Relaxed point defects in Ba2NbN3 (C2/c)

Each is one defect in a periodic cell, named by the atoms that it adds and removes. Nearby atoms may have rearranged, and its site needn't be the most stable one. Unless it was free, the lattice is the bulk crystal's, which may come from another functional.

One interstitial N atom (Ba24N37Nb12, charge -1), loosely relaxed in r2SCAN:
73
Lattice="-9.2623 -5.9078 0.0019 -9.2623 5.9078 0.0019 0.3407 0 -13.2737" pbc="T T T"
N -7.542 -4.873 -12.671
N -4.491 1.049 -12.674
N -10.625 1.082 -12.593
Ba -10.441 -4.521 -12.254
Ba -13.546 1.325 -12.266
Ba -7.406 1.308 -12.261
N -11.12 -1.987 -11.492
N -9.702 -1.919 -11.5
N -4.003 -1.866 -11.548
N -7.24 4.028 -11.528
Ba -13.655 -2.36 -11.368
Ba -7.228 -2.368 -11.353
Ba -10.484 3.575 -11.336
Nb -16.679 -0.012 -11.076
Nb -10.5 0.004 -11.051
Nb -4.293 -0.004 -11.09
N -5.938 0.146 -9.975
N -15.207 0.811 -9.968
N -9.042 -5.744 -9.941
N -12.096 0.348 -9.874
N -2.86 0.793 -9.936
N -9.06 0.851 -9.896
Nb -13.751 0.035 -8.825
Nb -7.573 0.009 -8.836
Nb -1.407 -0.004 -8.817
Ba -10.614 -2.377 -8.701
Ba -7.553 3.565 -8.562
Ba -4.437 -2.334 -8.549
N -14.034 -1.834 -8.388
N -7.836 -1.841 -8.352
N -10.971 4.046 -8.347
Ba -7.587 -4.537 -7.667
Ba -4.482 1.378 -7.669
Ba -10.659 1.355 -7.631
N -7.356 1.078 -7.256
N -10.489 -4.826 -7.249
N -13.632 1.089 -7.225
N -10.832 -1.031 -5.989
N -4.636 -1.043 -6.018
N -7.761 4.868 -6.026
Ba -13.682 -1.336 -5.637
Ba -7.539 -1.327 -5.637
Ba -10.628 4.548 -5.616
N -7.234 -4.035 -4.905
N -10.256 1.86 -4.851
N -4.104 1.875 -4.919
Ba -10.638 -3.528 -4.74
Ba -13.777 2.377 -4.719
Ba -7.542 2.379 -4.717
Nb -16.82 0.019 -4.444
Nb -10.617 0.006 -4.401
Nb -4.451 0.032 -4.447
N -15.368 -0.848 -3.363
N -6.117 -0.051 -3.355
N -9.189 -0.906 -3.306
N -3.024 -0.838 -3.323
N -12.279 -0.081 -3.301
N -9.2 5.792 -3.32
Nb -13.96 0.031 -2.225
Nb -7.763 0.011 -2.218
Nb -1.586 0.016 -2.203
Ba -7.785 -3.527 -1.906
Ba -10.821 2.372 -1.935
Ba -4.631 2.363 -1.906
N -11.172 -4.039 -1.747
N -14.302 1.876 -1.745
N -8.132 1.852 -1.724
Ba -4.679 -1.346 -1.03
Ba -7.758 4.563 -1.012
Ba -10.912 -1.359 -0.922
N -13.829 -1.036 -0.657
N -7.466 -1.046 -0.665
N -10.661 4.845 -0.635

One interstitial N atom (Ba24N37Nb12, charge -3), loosely relaxed in r2SCAN:
73
Lattice="-9.2623 -5.9078 0.0019 -9.2623 5.9078 0.0019 0.3407 0 -13.2737" pbc="T T T"
N -7.436 -4.88 -12.651
N -10.583 1.016 -12.671
N -4.533 0.996 -12.695
Ba -13.538 1.272 -12.267
Ba -10.262 -4.672 -12.233
Ba -7.344 1.365 -12.242
N -4.055 -1.852 -11.551
N -7.893 4.007 -11.644
Ba -13.042 -2.463 -11.491
N -10.109 -1.896 -11.529
Ba -10.454 3.511 -11.298
Ba -7.24 -2.47 -11.188
Nb -16.484 -0.117 -11.089
Nb -10.396 -0.025 -11.069
Nb -4.286 -0.014 -11.082
N -14.625 -0.715 -10.965
N -2.76 0.792 -10.033
N -12 0.093 -9.93
N -5.908 0.146 -9.918
N -8.983 0.872 -9.93
N -8.898 -5.652 -9.784
N -15.276 1.434 -9.712
Nb -13.852 -0.024 -9.062
Nb -7.561 0.037 -8.799
Nb -1.321 0.024 -8.823
Ba -4.552 -2.42 -8.598
Ba -7.603 3.56 -8.622
Ba -10.597 -2.333 -8.541
N -10.803 4.057 -8.365
N -14.127 -1.823 -8.291
N -7.937 -1.792 -8.308
Ba -10.765 1.334 -7.705
Ba -4.445 1.393 -7.688
Ba -7.551 -4.529 -7.619
N -13.481 1.047 -7.359
N -10.555 -4.802 -7.205
N -7.319 1.094 -7.221
N -10.774 -1.06 -6.024
N -4.67 -1.049 -6.013
N -7.748 4.871 -5.961
Ba -13.712 -1.213 -5.772
Ba -7.509 -1.363 -5.614
Ba -10.566 4.57 -5.647
N -10.247 1.876 -4.918
N -4.126 1.884 -4.91
N -7.08 -4.055 -4.825
Ba -10.701 -3.526 -4.738
Ba -13.657 2.378 -4.746
Ba -7.498 2.379 -4.749
Nb -10.578 0.027 -4.461
Nb -4.444 0.026 -4.457
Nb -16.762 0.012 -4.384
N -2.992 -0.84 -3.372
N -12.233 -0.066 -3.376
N -15.346 -0.928 -3.302
N -9.159 -0.849 -3.335
N -6.081 -0.094 -3.329
N -9.165 5.855 -3.287
Nb -13.877 -0.021 -2.258
Nb -7.727 0.007 -2.21
Nb -1.591 0.033 -2.228
Ba -7.635 -3.572 -1.875
Ba -10.796 2.332 -1.877
Ba -4.66 2.36 -1.948
N -14.206 1.833 -1.771
N -11.204 -4.04 -1.708
N -8.077 1.854 -1.74
Ba -10.768 -1.373 -1.023
Ba -4.64 -1.354 -0.988
Ba -7.827 4.556 -0.968
N -13.545 -1.115 -0.741
N -7.531 -1.083 -0.662
N -10.711 4.846 -0.679

One interstitial N atom (Ba24N37Nb12, charge +2, atomic moments summing to 0.7 μB), loosely relaxed in r2SCAN:
73
Lattice="-9.2623 -5.9078 0.0019 -9.2623 5.9078 0.0019 0.3407 0 -13.2737" pbc="T T T"
N -7.574 -4.82 -12.66
N -10.634 1.034 -12.621
N -4.468 1.086 -12.642
Ba -10.455 -4.519 -12.252
Ba -13.49 1.342 -12.269
Ba -7.382 1.391 -12.323
N -7.029 4.084 -11.552
Ba -7.258 -2.36 -11.507
N -3.989 -1.812 -11.522
Ba -13.647 -2.313 -11.405
N -9.942 -1.788 -11.381
Ba -10.451 3.588 -11.364
Nb -16.633 0.024 -11.08
Nb -4.299 0.033 -11.065
Nb -10.389 0.057 -11.009
N -9.023 -5.815 -9.966
N -6.019 0.173 -9.991
N -15.184 0.855 -9.963
N -8.984 1.097 -9.954
N -12.065 0.116 -9.928
N -2.874 0.86 -9.92
Nb -7.644 0.106 -8.919
Nb -13.742 0.008 -8.844
Nb -1.401 -0.01 -8.838
Ba -11.1 -2.446 -8.595
Ba -4.346 -2.391 -8.571
Ba -7.583 3.601 -8.59
N -7.187 -2.07 -8.35
N -8.397 -1.977 -8.43
N -14.036 -1.852 -8.378
N -10.947 4.049 -8.357
Ba -7.604 -4.728 -7.584
Ba -10.668 1.35 -7.6
Ba -4.568 1.287 -7.621
N -7.404 1.075 -7.359
N -10.45 -4.869 -7.257
N -13.526 1.048 -7.255
N -10.749 -1.077 -6.037
N -4.678 -1.059 -6.011
N -7.709 4.841 -5.978
Ba -13.718 -1.349 -5.61
Ba -10.595 4.555 -5.607
Ba -7.5 -1.385 -5.492
N -7.205 -4.051 -4.898
N -10.258 1.824 -4.881
N -4.142 1.85 -4.923
Ba -10.653 -3.567 -4.719
Ba -13.711 2.347 -4.716
Ba -7.548 2.376 -4.662
Nb -16.785 0.007 -4.396
Nb -10.597 -0.025 -4.43
Nb -4.441 0.003 -4.434
N -9.164 -0.887 -3.311
N -15.348 -0.849 -3.291
N -2.994 -0.839 -3.321
N -12.246 -0.145 -3.322
N -6.107 -0.134 -3.343
N -9.172 5.798 -3.296
Nb -13.891 0.004 -2.196
Nb -7.738 0 -2.207
Nb -1.567 0.021 -2.19
Ba -7.694 -3.557 -1.938
Ba -10.82 2.371 -1.948
Ba -4.602 2.38 -1.941
N -8.079 1.851 -1.762
N -11.157 -4.038 -1.717
N -14.199 1.856 -1.733
Ba -10.807 -1.347 -0.981
Ba -4.639 -1.337 -1.017
Ba -7.756 4.571 -1.014
N -13.68 -1.053 -0.613
N -7.521 -1.058 -0.626
N -10.644 4.864 -0.607

One interstitial N atom (Ba24N37Nb12, charge -2, atomic moments summing to 0.7 μB), loosely relaxed in r2SCAN:
73
Lattice="-9.2623 -5.9078 0.0019 -9.2623 5.9078 0.0019 0.3407 0 -13.2737" pbc="T T T"
N -7.52 -4.868 -12.664
N -10.6 1.02 -12.658
N -4.492 1.026 -12.682
Ba -10.33 -4.644 -12.268
Ba -13.509 1.317 -12.269
Ba -7.312 1.338 -12.253
N -7.807 3.985 -11.665
N -4.008 -1.836 -11.55
N -10.171 -1.894 -11.533
Ba -13.15 -2.413 -11.437
Ba -10.426 3.521 -11.319
Ba -7.316 -2.443 -11.245
Nb -16.589 -0.108 -11.116
Nb -10.403 -0.018 -11.059
Nb -4.268 0.001 -11.076
N -14.674 -0.551 -10.872
N -2.772 0.835 -10.006
N -8.961 0.855 -9.954
N -11.981 0.1 -9.874
N -5.896 0.12 -9.921
N -8.911 -5.653 -9.816
N -15.209 1.364 -9.767
Nb -13.782 -0.023 -8.959
Nb -7.548 0.018 -8.812
Nb -1.336 0.028 -8.831
Ba -4.454 -2.394 -8.605
Ba -7.507 3.56 -8.611
Ba -10.609 -2.339 -8.534
N -10.853 4.062 -8.384
N -14.034 -1.846 -8.279
N -7.92 -1.818 -8.334
Ba -10.7 1.346 -7.678
Ba -4.441 1.358 -7.675
Ba -7.549 -4.527 -7.634
N -13.502 1.066 -7.317
N -10.535 -4.822 -7.214
N -7.345 1.097 -7.242
N -10.777 -1.063 -6.01
N -4.659 -1.051 -6.021
N -7.731 4.862 -6
Ba -13.685 -1.261 -5.695
Ba -7.506 -1.358 -5.622
Ba -10.574 4.562 -5.65
N -7.127 -4.053 -4.862
N -10.24 1.865 -4.906
N -4.119 1.871 -4.909
Ba -13.687 2.367 -4.752
Ba -10.675 -3.543 -4.725
Ba -7.507 2.369 -4.736
Nb -4.442 0.014 -4.455
Nb -16.769 0.008 -4.418
Nb -10.582 0.018 -4.444
N -2.994 -0.865 -3.375
N -15.345 -0.903 -3.32
N -9.161 -0.87 -3.329
N -12.238 -0.071 -3.349
N -6.084 -0.106 -3.332
N -9.168 5.83 -3.314
Nb -13.893 -0.015 -2.24
Nb -7.729 -0.005 -2.213
Nb -1.589 0.017 -2.243
Ba -7.663 -3.567 -1.901
Ba -10.805 2.334 -1.892
Ba -4.66 2.359 -1.943
N -14.234 1.835 -1.761
N -11.206 -4.053 -1.731
N -8.084 1.841 -1.742
Ba -10.792 -1.37 -1.03
Ba -4.633 -1.358 -0.996
Ba -7.812 4.553 -1.01
N -13.599 -1.104 -0.704
N -7.533 -1.083 -0.65
N -10.693 4.841 -0.687

One interstitial Ba atom (Ba25N36Nb12, charge +2), loosely relaxed in r2SCAN:
73
Lattice="-9.2623 -5.9078 0.0019 -9.2623 5.9078 0.0019 0.3407 0 -13.2737" pbc="T T T"
N -10.611 1.079 -12.674
N -7.583 -4.87 -12.606
N -4.603 1.103 -12.534
Ba -7.455 1.204 -12.513
Ba -10.368 -4.651 -12.262
Ba -13.522 1.39 -12.278
Ba -12.868 -2.248 -11.775
N -3.768 -1.857 -11.612
N -10.152 -1.821 -11.587
N -7.152 4.055 -11.561
Ba -10.357 3.545 -11.379
Ba -7.429 -2.402 -11.337
Nb -4.253 -0.082 -11.066
Nb -10.399 0.048 -11.087
Nb -16.631 -0.005 -11.019
N -5.922 -0.23 -9.961
N -12.085 0.131 -10.018
N -15.185 0.901 -9.958
N -8.939 0.912 -9.997
Ba -5.924 2.534 -9.968
N -9.024 -5.767 -9.899
N -2.906 0.911 -9.922
Nb -7.589 -0.08 -8.856
Nb -13.742 -0.007 -8.897
Nb -1.446 0.049 -8.83
Ba -4.408 -2.398 -8.582
Ba -10.745 -2.358 -8.534
N -13.978 -1.852 -8.356
N -8.074 -1.856 -8.311
N -10.949 4.088 -8.328
Ba -8.229 3.662 -8.144
Ba -10.742 1.255 -7.655
Ba -7.584 -4.519 -7.636
N -7.243 1.102 -7.385
Ba -4.394 1.207 -7.406
N -13.53 1.039 -7.313
N -10.5 -4.828 -7.241
N -10.907 -1.031 -6.032
N -4.575 -1.076 -5.948
N -7.831 4.881 -5.938
Ba -13.701 -1.338 -5.655
Ba -7.486 -1.34 -5.646
Ba -10.675 4.592 -5.535
N -10.195 1.861 -5.006
N -7.181 -4.032 -4.901
N -4.049 1.808 -4.798
Ba -10.576 -3.506 -4.686
Ba -13.742 2.342 -4.727
Ba -7.524 2.382 -4.666
Nb -10.606 0.034 -4.484
Nb -16.805 0.047 -4.388
Nb -4.405 -0.041 -4.344
N -9.187 -0.941 -3.425
N -12.256 0.001 -3.366
N -15.356 -0.859 -3.318
N -6.095 -0.131 -3.324
N 0.071 0.005 -3.278
N -3.002 -0.936 -3.218
Nb -13.904 0.047 -2.251
Nb -7.784 -0.043 -2.303
Nb -1.58 0.035 -2.162
Ba -10.875 2.4 -1.957
Ba -4.66 2.386 -1.977
Ba -7.703 -3.563 -1.911
N -8.139 1.806 -1.846
N -14.262 1.877 -1.741
N -11.254 -4.047 -1.633
Ba -10.778 -1.32 -1.105
Ba -4.705 -1.341 -0.998
Ba -7.752 4.567 -0.988
N -7.609 -1.074 -0.697
N -13.618 -1.025 -0.702
N -10.543 4.876 -0.612

One interstitial Nb atom (Ba24N36Nb13, charge +5), loosely relaxed in r2SCAN:
73
Lattice="-9.2623 -5.9078 0.0019 -9.2623 5.9078 0.0019 0.3407 0 -13.2737" pbc="T T T"
N -4.173 1.388 -12.696
N -7.447 -4.853 -12.575
N -10.573 0.972 -12.611
Ba -7.595 1.313 -12.324
Ba -13.508 1.338 -12.171
Ba -10.186 -4.76 -12.063
N -11.114 -2.204 -11.978
N -4.23 -1.775 -11.554
N -7.358 4.025 -11.388
Ba -7.072 -2.365 -11.331
Ba -10.569 3.533 -11.323
Nb -10.657 -0.328 -11.225
Nb -4.26 0.093 -11.118
Nb -16.606 0.013 -10.959
Ba -14.06 -2.461 -10.801
N -8.999 -0.161 -10.198
N -5.856 0.539 -10.071
N -12.025 0.167 -9.938
N -2.777 0.521 -9.939
N -15.053 0.708 -9.944
N -8.888 -5.486 -9.783
Nb -7.428 -0.092 -8.939
Nb -13.65 -0.002 -8.74
Nb -1.262 -0.006 -8.74
Ba -10.473 -2.349 -8.492
Ba -4.345 -2.317 -8.482
N -7.211 -1.898 -8.38
Ba -7.622 3.625 -8.394
N -10.596 4.018 -8.343
N -14.036 -1.829 -8.216
Ba -10.537 1.29 -7.769
Ba -7.398 -4.556 -7.562
Ba -4.351 1.343 -7.605
N -7.67 1.033 -7.412
N -10.561 -4.811 -7.174
N -13.573 1.113 -7.216
N -10.814 -1.074 -6.125
N -4.51 -1.046 -6.009
N -7.75 4.882 -5.846
Ba -7.393 -1.363 -5.663
Ba -13.763 -1.307 -5.592
Ba -10.604 4.607 -5.574
N -10.417 1.875 -5.013
N -4.096 1.84 -4.887
Ba -7.789 2.264 -4.946
N -7.164 -4.043 -4.838
Ba -10.624 -3.498 -4.746
Ba -13.648 2.328 -4.745
Nb -10.638 0.019 -4.565
Nb -4.345 -0.013 -4.426
Nb -16.837 0.081 -4.304
N -9.097 -0.712 -3.524
N -12.222 -0.133 -3.32
N -6.012 -0.114 -3.339
N -2.907 -0.827 -3.246
N -15.33 -0.66 -3.174
N -9.242 -5.734 -3.123
Ba -5.314 2.555 -2.561
Nb -7.693 0.034 -2.311
Nb -13.792 -0.03 -2.142
Nb -1.662 0.187 -2.108
Ba -10.847 2.468 -2.04
Ba -7.479 -3.556 -1.898
N -8.007 1.887 -1.856
N -14.023 1.791 -1.624
N -11.53 -3.817 -1.458
Ba -10.499 -1.154 -1.233
Ba -4.637 -1.29 -1.046
Ba -7.842 4.609 -0.909
N -13.672 -1.413 -0.653
N -7.612 -1.02 -0.693
N -10.684 4.955 -0.619
Nb -12.664 -3.008 -0.061

One interstitial Nb atom (Ba24N36Nb13, charge +4, atomic moments summing to 0.8 μB), loosely relaxed in r2SCAN:
73
Lattice="-9.2623 -5.9078 0.0019 -9.2623 5.9078 0.0019 0.3407 0 -13.2737" pbc="T T T"
N -4.155 1.304 -12.685
N -7.431 -4.857 -12.579
N -10.574 0.993 -12.602
Ba -7.599 1.297 -12.304
Ba -13.512 1.316 -12.201
Ba -10.167 -4.697 -12.059
N -11.216 -2.133 -11.949
N -4.237 -1.807 -11.533
N -7.346 4.015 -11.412
Ba -7.071 -2.362 -11.341
Ba -10.561 3.541 -11.329
Nb -10.673 -0.314 -11.217
Nb -4.265 0.064 -11.098
Nb -16.607 -0.004 -10.971
Ba -14.004 -2.443 -10.844
N -8.993 -0.185 -10.175
N -5.855 0.548 -10.056
N -12.021 0.219 -9.911
N -2.76 0.522 -9.944
N -15.055 0.677 -9.95
N -8.882 -5.492 -9.789
Nb -7.418 -0.105 -8.938
Nb -13.642 0.004 -8.738
Nb -1.254 -0.007 -8.743
Ba -10.514 -2.341 -8.494
Ba -4.342 -2.327 -8.468
N -7.186 -1.911 -8.368
Ba -7.597 3.623 -8.415
N -10.587 4.017 -8.342
N -13.985 -1.84 -8.229
Ba -10.517 1.296 -7.782
Ba -7.397 -4.552 -7.565
Ba -4.343 1.336 -7.593
N -7.662 1.031 -7.413
N -10.563 -4.806 -7.177
N -13.599 1.111 -7.202
N -10.812 -1.072 -6.124
N -4.514 -1.034 -5.993
N -7.734 4.879 -5.872
Ba -7.388 -1.362 -5.653
Ba -13.758 -1.314 -5.591
Ba -10.604 4.611 -5.57
N -10.41 1.886 -5.02
Ba -7.782 2.261 -4.972
N -4.085 1.847 -4.873
N -7.191 -4.031 -4.834
Ba -10.62 -3.495 -4.727
Ba -13.663 2.339 -4.73
Nb -10.636 0.029 -4.567
Nb -4.351 -0.001 -4.405
Nb -16.841 0.075 -4.317
N -9.107 -0.707 -3.509
N -12.229 -0.101 -3.35
N -6.025 -0.108 -3.329
N -2.92 -0.852 -3.242
N -15.347 -0.665 -3.198
N -9.245 -5.774 -3.135
Ba -5.345 2.593 -2.536
Nb -7.704 0.046 -2.296
Nb -13.794 -0.002 -2.16
Nb -1.655 0.154 -2.098
Ba -10.864 2.456 -2.024
Ba -7.492 -3.568 -1.883
N -8.029 1.896 -1.835
N -14.046 1.825 -1.62
N -11.479 -3.856 -1.488
Ba -10.559 -1.131 -1.217
Ba -4.654 -1.283 -1.029
Ba -7.849 4.63 -0.925
N -13.587 -1.372 -0.719
N -7.614 -1.02 -0.688
N -10.677 4.932 -0.597
Nb -12.68 -3.094 -0.125

N in place of one Ba atom (Ba23N37Nb12, charge +1), loosely relaxed in r2SCAN:
72
Lattice="-9.2623 -5.9078 0.0019 -9.2623 5.9078 0.0019 0.3407 0 -13.2737" pbc="T T T"
N -10.714 1.101 -12.659
N -4.555 1.016 -12.634
N -7.649 -4.872 -12.408
Ba -10.384 -4.56 -12.295
Ba -13.527 1.408 -12.142
Ba -7.278 1.525 -12.131
N -10.033 -1.817 -11.685
N -6.916 4.085 -11.571
Ba -7.333 -2.388 -11.474
N -3.868 -1.837 -11.519
Ba -13.492 -2.349 -11.315
Ba -10.436 3.573 -11.294
Nb -10.418 -0.001 -11.121
Nb -4.249 0.003 -11.041
Nb -16.584 -0.035 -10.908
N -12.068 0.032 -9.992
N -9.002 0.888 -9.994
N -2.803 0.937 -9.992
N -5.908 0.097 -9.942
N -15.123 0.935 -9.9
N -8.985 5.873 -9.831
Nb -7.583 -0.005 -8.865
Nb -13.704 0.005 -8.827
Nb -1.429 -0.001 -8.824
Ba -4.51 -2.356 -8.557
Ba -10.637 -2.344 -8.546
Ba -7.538 3.56 -8.467
N -14.102 -1.828 -8.352
N -7.952 -1.842 -8.402
N -11.09 4.072 -8.356
Ba -10.635 1.37 -7.664
Ba -7.596 -4.558 -7.644
Ba -4.475 1.363 -7.648
N -10.471 -4.827 -7.261
N -7.398 1.05 -7.274
N -13.449 1.071 -7.263
N -4.671 -1.007 -6.064
N -10.888 -0.993 -5.945
N -7.712 4.846 -5.948
Ba -7.586 -1.357 -5.659
Ba -13.729 -1.312 -5.614
Ba -10.59 4.558 -5.623
N -7.134 -4.08 -5.074
N -10.163 1.868 -4.925
N -4.152 1.868 -4.908
Ba -7.497 2.3 -4.757
Ba -13.771 2.426 -4.821
Ba -10.562 -3.518 -4.64
Nb -4.445 0.012 -4.47
Nb -16.801 0.08 -4.417
Nb -10.681 0.108 -4.408
N -3.018 -0.917 -3.384
N -6.169 -0.133 -3.445
N -0.019 0.001 -3.442
N -15.319 -0.812 -3.29
N -9.232 -0.793 -3.319
N -12.37 0.261 -3.249
Nb -1.625 0.023 -2.269
Nb -7.654 -0.391 -2.237
Nb -14.052 0.182 -2.199
Ba -4.86 2.364 -1.912
Ba -10.473 2.293 -1.838
N -11.462 -4.11 -1.746
N -6.774 -3.231 -1.677
N -7.925 1.328 -1.507
N -14.856 2.067 -1.517
N -7.008 -2.074 -1.063
Ba -10.97 -1.416 -1.081
Ba -4.385 -1.28 -0.94
Ba -17.042 -0.877 -0.916
N -13.764 -0.927 -0.718
N -10.586 4.849 -0.691

N in place of one Ba atom (Ba23N37Nb12, charge +3), loosely relaxed in r2SCAN:
72
Lattice="-9.2623 -5.9078 0.0019 -9.2623 5.9078 0.0019 0.3407 0 -13.2737" pbc="T T T"
N -4.629 0.919 -12.684
N -10.675 1.082 -12.698
N -7.521 -4.914 -12.496
Ba -10.329 -4.558 -12.313
Ba -13.506 1.354 -12.128
Ba -7.313 1.507 -12.114
N -10.012 -1.828 -11.685
N -3.955 -1.892 -11.555
N -6.916 4.03 -11.51
Ba -13.465 -2.423 -11.28
Ba -10.465 3.551 -11.273
Ba -7.383 -2.468 -11.166
Nb -10.409 -0.01 -11.142
Nb -4.294 -0.044 -11.059
Nb -16.557 -0.045 -10.95
N -12.093 0.038 -10.054
N -2.828 0.9 -10.054
N -9.008 0.858 -9.977
N -8.989 -5.86 -9.913
N -5.93 0.08 -9.935
N -15.129 0.938 -9.901
Nb -1.42 0.028 -8.87
Nb -13.699 0.004 -8.844
Nb -7.59 -0.008 -8.823
Ba -4.48 -2.355 -8.554
Ba -10.65 -2.334 -8.513
Ba -7.527 3.565 -8.499
N -7.943 -1.856 -8.367
N -14.068 -1.838 -8.377
N -11.055 4.095 -8.4
Ba -10.635 1.382 -7.684
Ba -7.582 -4.586 -7.618
Ba -4.473 1.335 -7.649
N -10.484 -4.814 -7.288
N -13.414 1.058 -7.279
N -7.413 1.065 -7.25
N -4.696 -1.002 -6.036
N -10.849 -1.02 -5.917
N -7.705 4.879 -5.948
Ba -13.735 -1.333 -5.657
Ba -10.56 4.61 -5.653
Ba -7.573 -1.377 -5.6
N -7.016 -4.107 -4.993
N -10.29 1.89 -4.966
N -4.145 1.855 -4.913
Ba -13.643 2.415 -4.928
Ba -7.539 2.338 -4.792
Ba -10.636 -3.558 -4.687
Nb -4.437 0.014 -4.452
Nb -16.754 0.054 -4.385
Nb -10.71 0.127 -4.415
N -2.981 -0.889 -3.403
N 0.036 -0.006 -3.409
N -15.315 -0.965 -3.281
N -9.187 -0.566 -3.269
N -6.138 -0.103 -3.332
N -12.42 0.225 -3.262
Nb -1.591 0.046 -2.276
Nb -14.086 0.101 -2.253
Nb -7.658 -0.134 -2.191
Ba -4.855 2.375 -1.955
Ba -10.514 2.341 -1.894
N -11.441 -4.097 -1.762
N -7.881 1.626 -1.588
N -15.057 2.035 -1.614
N -6.602 -3.043 -1.361
N -7.296 -2.138 -1.051
Ba -10.973 -1.422 -1.081
Ba -4.294 -1.209 -0.917
Ba -7.793 4.817 -0.919
N -13.746 -0.946 -0.766
N -10.658 4.852 -0.686

N in place of one Ba atom (Ba23N37Nb12, charge -1), loosely relaxed in r2SCAN:
72
Lattice="-9.2623 -5.9078 0.0019 -9.2623 5.9078 0.0019 0.3407 0 -13.2737" pbc="T T T"
N -10.718 1.064 -12.661
N -4.549 1.036 -12.638
N -7.598 -4.866 -12.454
Ba -10.403 -4.592 -12.292
Ba -7.374 1.452 -12.264
Ba -13.564 1.32 -12.12
N -10.165 -1.876 -11.584
N -4.029 -1.897 -11.554
Ba -7.422 -2.322 -11.547
N -6.895 4.079 -11.542
Ba -10.553 3.57 -11.389
Ba -13.498 -2.411 -11.339
Nb -10.467 -0.027 -11.108
Nb -4.308 -0.023 -11.076
Nb -16.606 -0.042 -10.945
N -12.123 0.094 -9.991
N -9.029 0.825 -9.986
N -2.831 0.857 -10.026
N -5.917 0.129 -9.915
N -15.164 0.876 -9.859
N -9.026 5.84 -9.882
Nb -1.457 -0.039 -8.853
Nb -13.734 -0.039 -8.805
Nb -7.592 -0.022 -8.845
Ba -4.61 -2.388 -8.567
Ba -10.612 -2.354 -8.536
Ba -7.519 3.524 -8.526
N -14.081 -1.895 -8.366
N -7.893 -1.869 -8.374
N -11.167 4.052 -8.367
Ba -10.683 1.389 -7.699
Ba -7.636 -4.583 -7.629
Ba -4.477 1.308 -7.627
N -10.506 -4.849 -7.296
N -7.435 1.049 -7.259
N -13.5 1.027 -7.239
N -10.758 -1.057 -6.065
N -4.716 -1.081 -5.993
N -7.776 4.863 -5.985
Ba -13.76 -1.42 -5.601
Ba -7.579 -1.357 -5.562
Ba -10.694 4.602 -5.627
N -7.161 -4.079 -5.028
N -4.067 1.818 -4.908
N -10.461 1.921 -4.949
Ba -13.725 2.34 -4.831
Ba -7.671 2.388 -4.708
Ba -10.592 -3.519 -4.605
Nb -10.705 0.047 -4.499
Nb -4.482 -0.008 -4.415
Nb -16.844 0.052 -4.413
N -12.353 -0.274 -3.415
N -0.064 -0.072 -3.432
N -15.383 -0.877 -3.349
N -3.102 -0.938 -3.283
N -9.256 -0.624 -3.339
N -6.129 -0.034 -3.302
Nb -13.937 -0.074 -2.219
Nb -1.661 -0.006 -2.22
Nb -7.791 0.128 -2.192
Ba -4.766 2.329 -1.927
Ba -10.755 2.406 -1.935
N -13.582 2 -1.767
N -8.027 2.006 -1.759
N -11.374 -4.104 -1.739
N -14.816 1.839 -1.607
Ba -10.739 -1.439 -1.086
Ba -4.894 -1.323 -1.01
Ba -7.785 4.864 -0.976
N -13.725 -1.079 -0.664
N -7.67 -0.817 -0.563
N -10.611 4.867 -0.627

N in place of one Ba atom (Ba23N37Nb12, charge -3), loosely relaxed in r2SCAN:
72
Lattice="-9.2623 -5.9078 0.0019 -9.2623 5.9078 0.0019 0.3407 0 -13.2737" pbc="T T T"
N -10.552 1.059 -12.608
N -4.551 1.062 -12.642
N -7.733 -4.877 -12.447
Ba -13.483 1.317 -12.372
Ba -10.438 -4.564 -12.281
Ba -7.409 1.443 -12.271
Ba -7.338 -2.364 -11.581
N -10.079 -1.885 -11.569
N -4.036 -1.876 -11.555
N -6.933 4.079 -11.558
Ba -13.545 -2.379 -11.376
Ba -10.588 3.568 -11.412
Nb -10.43 -0.048 -11.068
Nb -4.315 -0.012 -11.09
Nb -16.626 -0.035 -10.954
N -12.105 0.022 -9.97
N -2.833 0.841 -10.025
N -5.926 0.141 -9.918
N -9.039 0.818 -9.9
N -15.177 0.92 -9.915
N -9.024 5.83 -9.838
Nb -13.767 -0.037 -8.856
Nb -7.579 -0.03 -8.814
Nb -1.469 -0.049 -8.838
Ba -4.624 -2.402 -8.529
Ba -10.587 -2.349 -8.533
Ba -7.583 3.517 -8.521
N -14.165 -1.886 -8.395
N -11.164 4.036 -8.361
N -7.867 -1.882 -8.342
Ba -10.736 1.371 -7.677
Ba -7.631 -4.603 -7.641
Ba -4.479 1.337 -7.649
N -10.553 -4.847 -7.283
N -13.532 1.003 -7.276
N -7.392 1.046 -7.238
N -10.72 -1.069 -6.076
N -4.702 -1.064 -6.002
N -7.801 4.844 -5.999
Ba -13.789 -1.366 -5.609
Ba -10.735 4.587 -5.605
Ba -7.595 -1.353 -5.543
N -7.315 -4.064 -5.066
N -10.462 1.93 -4.945
N -4.123 1.863 -4.929
Ba -7.666 2.391 -4.69
Ba -10.621 -3.519 -4.605
Nb -10.712 0.051 -4.503
Ba -13.854 2.377 -4.514
Nb -4.49 0.022 -4.437
Nb -16.879 0.059 -4.427
N -12.344 -0.33 -3.462
N -15.384 -0.808 -3.377
N -0.077 -0.102 -3.416
N -3.1 -0.867 -3.302
N -9.256 -0.569 -3.323
N -6.126 -0.107 -3.326
Nb -13.918 -0.011 -2.209
Nb -1.664 0.013 -2.203
Nb -7.753 0.121 -2.184
Ba -10.774 2.387 -1.904
Ba -4.769 2.354 -1.922
N -13.287 1.961 -1.756
N -7.886 2.006 -1.768
N -11.346 -4.074 -1.738
N -14.758 1.773 -1.643
Ba -4.872 -1.485 -1.075
Ba -10.738 -1.42 -1.085
Ba -7.743 4.913 -0.987
N -13.728 -1.108 -0.67
N -7.667 -0.829 -0.554
N -10.616 4.89 -0.608
